Relaxed structures: I-42d AgAlTe2(101) on R-3m Bi2Te3(0001)

3 cells of AgAlTe2(101) on 8 of Bi2Te3(0001), with [11-1] along [10-10]; the film is strained by +3.3% and +0.1% in the plane and −1.5% along its normal. The learned potential PET-MAD placed the film on the substrate, for up to three pairs of terminations. DFT then relaxed up to 6 Å on each side of the interface, with the rest of the substrate held and the rest of the film rigid, and the same atoms of each slab alone.

The interface (24 Ag, 24 Al, 48 Bi and 120 Te atoms), relaxed in r2SCAN+rVV10:
216
Lattice="0 7.6092 0 -17.5727 0 0 0 0 67.2" pbc="T T F"
Te -17.566 0.005 7.569
Te -13.172 0.005 7.569
Te -8.779 0.005 7.569
Te -4.386 0.005 7.569
Te -15.369 3.81 7.569
Te -10.976 3.81 7.569
Te -6.583 3.81 7.569
Te -2.189 3.81 7.569
Bi -15.369 1.273 9.276
Bi -10.976 1.273 9.276
Bi -6.583 1.273 9.276
Bi -2.19 1.273 9.276
Bi -17.566 5.078 9.276
Bi -13.173 5.078 9.276
Bi -8.78 5.078 9.276
Bi -4.386 5.078 9.276
Te -17.569 2.54 11.34
Te -13.176 2.54 11.34
Te -8.783 2.54 11.34
Te -4.39 2.54 11.34
Te -15.373 6.345 11.34
Te -10.979 6.345 11.34
Te -6.586 6.345 11.34
Te -2.193 6.345 11.34
Bi -13.18 0 13.377
Bi -8.786 0 13.377
Bi -4.393 0 13.377
Bi 0 0 13.377
Bi -15.376 3.805 13.377
Bi -10.983 3.805 13.377
Bi -6.59 3.805 13.377
Bi -2.197 3.805 13.377
Te -15.376 1.268 15.096
Te -10.983 1.268 15.096
Te -6.59 1.268 15.096
Te -2.197 1.268 15.096
Te -13.18 5.073 15.096
Te -8.786 5.073 15.096
Te -4.393 5.073 15.096
Te 0 5.073 15.096
Te -13.18 2.536 18.108
Te -8.786 2.536 18.108
Te -4.393 2.536 18.108
Te 0 2.536 18.108
Te -15.376 6.341 18.108
Te -10.983 6.341 18.108
Te -6.59 6.341 18.108
Te -2.197 6.341 18.108
Bi -13.18 0 19.827
Bi -8.786 0 19.827
Bi -4.393 0 19.827
Bi 0 0 19.827
Bi -15.376 3.805 19.827
Bi -10.983 3.805 19.827
Bi -6.59 3.805 19.827
Bi -2.197 3.805 19.827
Te -15.376 1.268 21.865
Te -10.983 1.268 21.865
Te -6.59 1.268 21.865
Te -2.197 1.268 21.865
Te -13.18 5.073 21.865
Te -8.786 5.073 21.865
Te -4.393 5.073 21.865
Te 0 5.073 21.865
Bi -13.18 2.536 23.904
Bi -8.786 2.536 23.904
Bi -4.393 2.536 23.904
Bi 0 2.536 23.904
Bi -15.376 6.341 23.904
Bi -10.983 6.341 23.904
Bi -6.59 6.341 23.904
Bi -2.197 6.341 23.904
Te -13.18 0 25.623
Te -8.786 0 25.623
Te -4.393 0 25.623
Te 0 0 25.623
Te -15.376 3.805 25.623
Te -10.983 3.805 25.623
Te -6.59 3.805 25.623
Te -2.197 3.805 25.623
Te -15.376 1.268 28.635
Te -10.983 1.268 28.635
Te -6.59 1.268 28.635
Te -2.197 1.268 28.635
Te -13.18 5.073 28.635
Te -8.786 5.073 28.635
Te -4.393 5.073 28.635
Te 0 5.073 28.635
Bi -13.18 2.536 30.354
Bi -8.786 2.536 30.354
Bi -4.393 2.536 30.354
Bi 0 2.536 30.354
Bi -15.376 6.341 30.354
Bi -10.983 6.341 30.354
Bi -6.59 6.341 30.354
Bi -2.197 6.341 30.354
Te -13.214 0.012 32.394
Te -15.36 3.765 32.36
Te -10.961 3.839 32.407
Te -6.618 3.813 32.425
Te -2.214 3.798 32.406
Te -17.564 7.608 32.422
Te -8.748 7.579 32.382
Te -4.409 7.602 32.367
Bi -2.242 1.238 34.434
Bi -10.973 1.273 34.356
Bi -6.584 1.276 34.449
Bi -17.558 5.054 34.395
Bi -13.208 5.078 34.416
Bi -4.373 5.054 34.446
Bi -15.354 1.237 34.49
Bi -8.813 5.066 34.502
Te -13.07 2.531 36.094
Te -8.801 2.477 36.142
Te -0.093 2.504 36.145
Te -2.12 6.262 36.098
Te -11.088 6.383 36.138
Te -4.402 2.563 36.177
Te -15.388 6.31 36.19
Te -6.567 6.373 36.224
Ag -6.179 0.03 38.861
Te -3.489 0.094 38.968
Te -15.098 2.54 38.997
Te -9.099 4.944 39.006
Ag -0.157 2.93 39.091
Ag -11.674 5.578 39.189
Ag -4.415 5.498 40.224
Ag -16.116 0.389 40.266
Ag -10.251 2.887 40.307
Te -8.065 1.017 40.577
Te -2.25 3.637 40.604
Te -13.903 6.145 40.576
Al -2.845 1.111 41.225
Al -14.504 3.623 41.231
Al -8.623 6.117 41.238
Te -6.399 4.815 41.949
Te -0.603 7.4 41.913
Te -12.296 2.296 41.954
Al -6.813 2.274 42.547
Al -0.954 4.859 42.559
Al -12.656 7.363 42.568
Te -4.546 1.109 43.218
Te -16.255 3.665 43.192
Te -10.382 6.177 43.198
Ag -16.691 1.014 43.961
Ag -10.833 3.55 43.961
Ag -4.976 6.086 43.961
Te -8.418 2.308 44.654
Te -2.56 4.844 44.654
Te -14.275 7.38 44.654
Ag -3.225 2.233 45.394
Ag -14.94 4.77 45.394
Ag -9.083 7.306 45.394
Te -0.882 0.879 46.125
Te -12.598 3.415 46.125
Te -6.74 5.951 46.125
Al -13.192 0.919 46.749
Al -7.334 3.456 46.749
Al -1.477 5.992 46.749
Te -5.152 2.11 47.419
Te -16.868 4.647 47.419
Te -11.01 7.183 47.419
Al -17.25 2.127 48.099
Al -11.392 4.663 48.099
Al -5.535 7.199 48.099
Te -14.965 0.905 48.697
Te -9.108 3.442 48.697
Te -3.25 5.978 48.697
Ag -9.561 0.795 49.483
Ag -3.703 3.331 49.483
Ag -15.418 5.868 49.483
Te -1.288 2.089 50.175
Te -13.003 4.625 50.175
Te -7.145 7.161 50.175
Ag -13.668 2.015 50.915
Ag -7.81 4.551 50.915
Ag -1.952 7.087 50.915
Te -11.325 0.66 51.646
Te -5.467 3.196 51.646
Te -17.183 5.733 51.646
Al -6.062 0.7 52.27
Al -0.204 3.237 52.27
Al -11.919 5.773 52.27
Te -15.595 1.892 52.941
Te -9.737 4.428 52.941
Te -3.88 6.964 52.941
Al -10.12 1.908 53.62
Al -4.262 4.444 53.62
Al -15.977 6.98 53.62
Te -7.835 0.686 54.218
Te -1.978 3.223 54.218
Te -13.693 5.759 54.218
Ag -2.433 0.585 55.03
Ag -14.149 3.122 55.03
Ag -8.291 5.658 55.03
Te -11.733 1.88 55.689
Te -5.876 4.416 55.689
Te -0.018 6.953 55.689
Ag -6.735 1.865 56.518
Ag -0.878 4.401 56.518
Ag -12.593 6.938 56.518
Te -4.334 0.496 57.084
Te -16.05 3.033 57.084
Te -10.192 5.569 57.084
Al -16.51 0.478 57.81
Al -10.652 3.015 57.81
Al -4.795 5.551 57.81
Al -2.559 1.826 58.39
Al -14.274 4.362 58.39
Al -8.416 6.899 58.39
Te -8.457 1.843 58.727
Te -2.599 4.379 58.727
Te -14.314 6.916 58.727
Te -0.768 0.528 59.647
Te -12.484 3.064 59.647
Te -6.626 5.601 59.647

The strained slab of I-42d AgAlTe2(101) alone (24 Ag, 24 Al and 48 Te atoms), relaxed in r2SCAN+rVV10:
96
Lattice="0 7.6092 0 -17.5727 0 0 0 0 34.56" pbc="T T F"
Te -3.332 0.017 6.871
Te -15.047 2.554 6.871
Te -9.19 5.09 6.871
Ag -5.789 0.535 7.626
Ag -17.504 3.072 7.626
Ag -11.646 5.608 7.626
Ag -16.106 0.528 8.346
Ag -10.248 3.065 8.346
Ag -4.391 5.601 8.346
Te -8.138 1.085 8.7
Te -2.281 3.622 8.7
Te -13.996 6.158 8.7
Al -2.793 1.038 9.176
Al -14.508 3.574 9.176
Al -8.65 6.11 9.176
Te -12.287 2.295 9.972
Te -6.429 4.832 9.972
Te -0.572 7.368 9.972
Al -6.798 2.289 10.629
Al -0.94 4.826 10.629
Al -12.655 7.362 10.629
Te -4.504 1.103 11.212
Te -16.219 3.639 11.212
Te -10.362 6.176 11.213
Ag -16.701 1.019 12.007
Ag -10.843 3.556 12.007
Ag -4.986 6.092 12.007
Te -8.428 2.313 12.699
Te -2.57 4.849 12.699
Te -14.285 7.386 12.699
Ag -3.235 2.239 13.439
Ag -14.95 4.775 13.439
Ag -9.093 7.312 13.439
Te -0.892 0.884 14.171
Te -12.607 3.42 14.171
Te -6.75 5.957 14.171
Al -13.202 0.925 14.795
Al -7.344 3.461 14.795
Al -1.487 5.998 14.795
Te -5.162 2.116 15.465
Te -16.878 4.652 15.465
Te -11.02 7.189 15.465
Al -17.259 2.132 16.144
Al -11.402 4.668 16.144
Al -5.544 7.205 16.144
Te -14.975 0.911 16.743
Te -9.118 3.447 16.743
Te -3.26 5.984 16.743
Ag -9.571 0.8 17.528
Ag -3.713 3.337 17.528
Ag -15.428 5.873 17.528
Te -1.298 2.094 18.22
Te -13.013 4.631 18.22
Te -7.155 7.167 18.22
Ag -13.678 2.02 18.96
Ag -7.82 4.556 18.96
Ag -1.962 7.093 18.96
Te -11.335 0.665 19.692
Te -5.477 3.202 19.692
Te -17.192 5.738 19.692
Al -6.072 0.706 20.316
Al -0.214 3.242 20.316
Al -11.929 5.779 20.316
Te -15.605 1.897 20.986
Te -9.747 4.434 20.986
Te -3.89 6.97 20.986
Al -10.129 1.913 21.665
Al -4.272 4.45 21.665
Al -15.987 6.986 21.665
Te -7.845 0.692 22.264
Te -1.988 3.228 22.264
Te -13.703 5.765 22.264
Ag -2.443 0.591 23.076
Ag -14.158 3.127 23.076
Ag -8.301 5.664 23.076
Te -11.743 1.885 23.735
Te -5.886 4.422 23.735
Te -0.028 6.958 23.735
Ag -6.745 1.87 24.564
Ag -0.887 4.407 24.564
Ag -12.603 6.943 24.564
Te -4.344 0.502 25.129
Te -16.059 3.038 25.129
Te -10.202 5.575 25.129
Al -16.52 0.484 25.856
Al -10.662 3.02 25.856
Al -4.804 5.557 25.856
Al -2.569 1.831 26.435
Al -14.284 4.368 26.435
Al -8.426 6.904 26.435
Te -8.467 1.848 26.773
Te -2.609 4.385 26.773
Te -14.324 6.921 26.773
Te -0.778 0.533 27.692
Te -12.494 3.07 27.692
Te -6.636 5.606 27.692

The interface (24 Ag, 24 Al, 48 Bi and 120 Te atoms), relaxed in r2SCAN+rVV10:
216
Lattice="0 7.6092 0 -17.5727 0 0 0 0 67.2" pbc="T T F"
Te -17.566 0.005 7.411
Te -13.172 0.005 7.411
Te -8.779 0.005 7.411
Te -4.386 0.005 7.411
Te -15.369 3.81 7.411
Te -10.976 3.81 7.411
Te -6.583 3.81 7.411
Te -2.189 3.81 7.411
Bi -15.369 1.273 9.118
Bi -10.976 1.273 9.118
Bi -6.583 1.273 9.118
Bi -2.19 1.273 9.118
Bi -17.566 5.078 9.118
Bi -13.173 5.078 9.118
Bi -8.78 5.078 9.118
Bi -4.386 5.078 9.118
Te -17.569 2.54 11.183
Te -13.176 2.54 11.183
Te -8.783 2.54 11.183
Te -4.39 2.54 11.183
Te -15.373 6.345 11.183
Te -10.979 6.345 11.183
Te -6.586 6.345 11.183
Te -2.193 6.345 11.183
Bi -13.18 0 13.219
Bi -8.786 0 13.219
Bi -4.393 0 13.219
Bi 0 0 13.219
Bi -15.376 3.805 13.219
Bi -10.983 3.805 13.219
Bi -6.59 3.805 13.219
Bi -2.197 3.805 13.219
Te -15.376 1.268 14.938
Te -10.983 1.268 14.938
Te -6.59 1.268 14.938
Te -2.197 1.268 14.938
Te -13.18 5.073 14.938
Te -8.786 5.073 14.938
Te -4.393 5.073 14.938
Te 0 5.073 14.938
Te -13.18 2.536 17.951
Te -8.786 2.536 17.951
Te -4.393 2.536 17.951
Te 0 2.536 17.951
Te -15.376 6.341 17.951
Te -10.983 6.341 17.951
Te -6.59 6.341 17.951
Te -2.197 6.341 17.951
Bi -13.18 0 19.669
Bi -8.786 0 19.669
Bi -4.393 0 19.669
Bi 0 0 19.669
Bi -15.376 3.805 19.669
Bi -10.983 3.805 19.669
Bi -6.59 3.805 19.669
Bi -2.197 3.805 19.669
Te -15.376 1.268 21.708
Te -10.983 1.268 21.708
Te -6.59 1.268 21.708
Te -2.197 1.268 21.708
Te -13.18 5.073 21.708
Te -8.786 5.073 21.708
Te -4.393 5.073 21.708
Te 0 5.073 21.708
Bi -13.18 2.536 23.746
Bi -8.786 2.536 23.746
Bi -4.393 2.536 23.746
Bi 0 2.536 23.746
Bi -15.376 6.341 23.746
Bi -10.983 6.341 23.746
Bi -6.59 6.341 23.746
Bi -2.197 6.341 23.746
Te -13.18 0 25.465
Te -8.786 0 25.465
Te -4.393 0 25.465
Te 0 0 25.465
Te -15.376 3.805 25.465
Te -10.983 3.805 25.465
Te -6.59 3.805 25.465
Te -2.197 3.805 25.465
Te -15.376 1.268 28.478
Te -10.983 1.268 28.478
Te -6.59 1.268 28.478
Te -2.197 1.268 28.478
Te -13.18 5.073 28.478
Te -8.786 5.073 28.478
Te -4.393 5.073 28.478
Te 0 5.073 28.478
Bi -13.18 2.536 30.197
Bi -8.786 2.536 30.197
Bi -4.393 2.536 30.197
Bi 0 2.536 30.197
Bi -15.376 6.341 30.197
Bi -10.983 6.341 30.197
Bi -6.59 6.341 30.197
Bi -2.197 6.341 30.197
Te -13.169 0.006 32.242
Te -4.382 0.01 32.217
Te -15.391 3.816 32.23
Te -10.976 3.778 32.228
Te -2.184 3.806 32.246
Te -0.021 7.591 32.235
Te -6.599 3.794 32.252
Te -8.79 7.59 32.261
Bi -15.387 1.266 34.244
Bi -13.177 5.07 34.246
Bi -10.985 1.253 34.307
Bi -6.589 1.251 34.287
Bi -2.196 1.271 34.286
Bi -8.791 5.038 34.296
Bi -4.394 5.073 34.257
Bi -0.007 5.079 34.318
Te -13.236 2.517 35.953
Te -8.746 2.49 36.018
Te 0.001 2.517 36.016
Te -4.386 2.572 35.967
Te -11.008 6.314 36.009
Te -6.606 6.287 35.983
Te -2.222 6.345 36.009
Te -15.32 6.355 35.955
Te -5.437 0.576 39.038
Te -11.2 3.171 39.007
Te -17.283 5.569 39.067
Te -15.388 1.861 39.89
Te -3.66 4.451 39.893
Te -9.493 7.024 39.916
Al -17.369 0.216 40.224
Al -11.468 5.374 40.22
Al -5.618 2.795 40.252
Al -15.897 4.28 40.828
Al -4.169 6.855 40.849
Al -10.005 1.821 40.861
Te -1.97 0.668 41.514
Te -7.801 3.221 41.537
Te -13.688 5.715 41.48
Ag -14.118 0.822 42.147
Ag -2.409 3.39 42.145
Ag -8.261 5.939 42.155
Te -11.629 1.842 42.939
Te -17.475 4.369 42.941
Te -5.761 6.915 42.948
Ag -6.445 1.94 43.608
Ag -12.316 4.488 43.59
Ag -0.595 7.014 43.591
Te -15.803 0.707 44.392
Te -4.088 3.244 44.392
Te -9.946 5.78 44.392
Al -10.54 0.667 45.017
Al -16.398 3.203 45.017
Al -4.683 5.74 45.017
Te -8.358 2.012 45.687
Te -14.216 4.548 45.687
Te -2.501 7.085 45.687
Al -2.883 1.996 46.366
Al -8.74 4.532 46.366
Al -14.598 7.069 46.366
Te -12.314 0.681 46.964
Te -0.599 3.217 46.964
Te -6.456 5.754 46.964
Ag -6.909 0.791 47.75
Ag -12.766 3.328 47.75
Ag -1.051 5.864 47.75
Te -4.494 2.034 48.442
Te -10.351 4.57 48.442
Te -16.209 7.107 48.442
Ag -16.873 2.108 49.182
Ag -5.158 4.644 49.182
Ag -11.016 7.181 49.182
Te -8.673 0.926 49.913
Te -14.531 3.463 49.913
Te -2.816 5.999 49.913
Al -3.41 0.886 50.538
Al -9.268 3.422 50.538
Al -15.125 5.958 50.538
Te -1.228 2.231 51.208
Te -7.086 4.767 51.208
Te -12.943 7.304 51.208
Al -13.325 2.215 51.887
Al -1.61 4.751 51.887
Al -7.468 7.288 51.887
Te -5.183 0.9 52.486
Te -11.041 3.436 52.486
Te -16.899 5.972 52.486
Ag -17.351 1.01 53.271
Ag -5.636 3.546 53.271
Ag -11.494 6.083 53.271
Te -14.936 2.253 53.963
Te -3.221 4.789 53.963
Te -9.079 7.325 53.963
Ag -9.743 2.327 54.703
Ag -15.601 4.863 54.703
Ag -3.886 7.4 54.703
Te -1.558 1.122 55.44
Te -7.416 3.658 55.44
Te -13.273 6.194 55.44
Al -13.886 1.063 56.056
Al -2.17 3.599 56.056
Al -8.028 6.136 56.056
Te -11.688 2.426 56.706
Te -17.545 4.963 56.706
Te -5.83 7.499 56.706
Al -6.303 2.397 57.484
Al -12.161 4.934 57.484
Al -0.445 7.47 57.484
Te -15.751 1.252 57.926
Te -4.036 3.789 57.926
Te -9.894 6.325 57.926
Ag -9.648 1.572 58.331
Ag -15.506 4.109 58.331
Ag -3.791 6.645 58.331
Ag -2.801 1.737 59.016
Ag -8.658 4.273 59.016
Ag -14.516 6.81 59.016
Te -7.411 2.107 59.801
Te -13.269 4.643 59.801
Te -1.554 7.179 59.801

The strained slab of I-42d AgAlTe2(101) alone (24 Ag, 24 Al and 48 Te atoms), relaxed in r2SCAN+rVV10:
96
Lattice="0 7.6092 0 -17.5727 0 0 0 0 34.56" pbc="T T F"
Te -5.399 0.577 6.857
Te -11.256 3.114 6.858
Te -17.112 5.653 6.864
Te -15.376 1.885 7.832
Te -3.666 4.424 7.833
Te -9.521 6.959 7.833
Al -17.339 0.231 8.13
Al -5.627 2.763 8.127
Al -11.481 5.301 8.127
Al -10.039 1.784 8.714
Al -15.895 4.317 8.718
Al -4.181 6.858 8.716
Te -1.952 0.623 9.426
Te -7.809 3.156 9.428
Te -13.665 5.692 9.427
Ag -14.091 0.793 10.073
Ag -2.378 3.334 10.072
Ag -8.236 5.867 10.072
Te -11.616 1.842 10.832
Te -17.475 4.38 10.833
Te -5.76 6.915 10.833
Ag -6.427 1.926 11.53
Ag -12.284 4.462 11.53
Ag -0.571 7.002 11.527
Te -15.804 0.724 12.295
Te -4.089 3.261 12.295
Te -9.947 5.797 12.295
Al -10.541 0.684 12.919
Al -16.399 3.22 12.919
Al -4.683 5.756 12.919
Te -8.359 2.029 13.589
Te -14.217 4.565 13.589
Te -2.502 7.102 13.589
Al -2.884 2.013 14.268
Al -8.741 4.549 14.268
Al -14.599 7.085 14.268
Te -12.314 0.697 14.867
Te -0.599 3.234 14.867
Te -6.457 5.77 14.867
Ag -6.91 0.808 15.652
Ag -12.767 3.344 15.652
Ag -1.052 5.881 15.652
Te -4.494 2.05 16.345
Te -10.352 4.587 16.345
Te -16.209 7.123 16.345
Ag -16.874 2.125 17.084
Ag -5.159 4.661 17.084
Ag -11.017 7.197 17.084
Te -8.674 0.943 17.816
Te -14.532 3.479 17.816
Te -2.816 6.016 17.816
Al -3.411 0.902 18.44
Al -9.268 3.439 18.44
Al -15.126 5.975 18.44
Te -1.229 2.248 19.11
Te -7.087 4.784 19.11
Te -12.944 7.32 19.11
Al -13.326 2.231 19.79
Al -1.611 4.768 19.79
Al -7.468 7.304 19.79
Te -5.184 0.916 20.388
Te -11.042 3.453 20.388
Te -16.899 5.989 20.388
Ag -17.352 1.027 21.173
Ag -5.637 3.563 21.173
Ag -11.495 6.1 21.173
Te -14.937 2.269 21.866
Te -3.222 4.806 21.866
Te -9.079 7.342 21.866
Ag -9.744 2.344 22.605
Ag -15.602 4.88 22.605
Ag -3.887 7.416 22.605
Te -1.559 1.138 23.343
Te -7.417 3.675 23.343
Te -13.274 6.211 23.343
Al -13.886 1.079 23.958
Al -2.171 3.616 23.958
Al -8.029 6.152 23.958
Te -11.688 2.443 24.609
Te -17.546 4.98 24.609
Te -5.831 7.516 24.609
Al -6.304 2.414 25.387
Al -12.161 4.951 25.387
Al -0.446 7.487 25.387
Te -15.752 1.269 25.829
Te -4.037 3.805 25.829
Te -9.894 6.342 25.829
Ag -9.649 1.589 26.234
Ag -15.507 4.125 26.234
Ag -3.792 6.662 26.234
Ag -2.802 1.754 26.918
Ag -8.659 4.29 26.918
Ag -14.517 6.826 26.918
Te -7.412 2.123 27.703
Te -13.27 4.66 27.703
Te -1.554 7.196 27.703
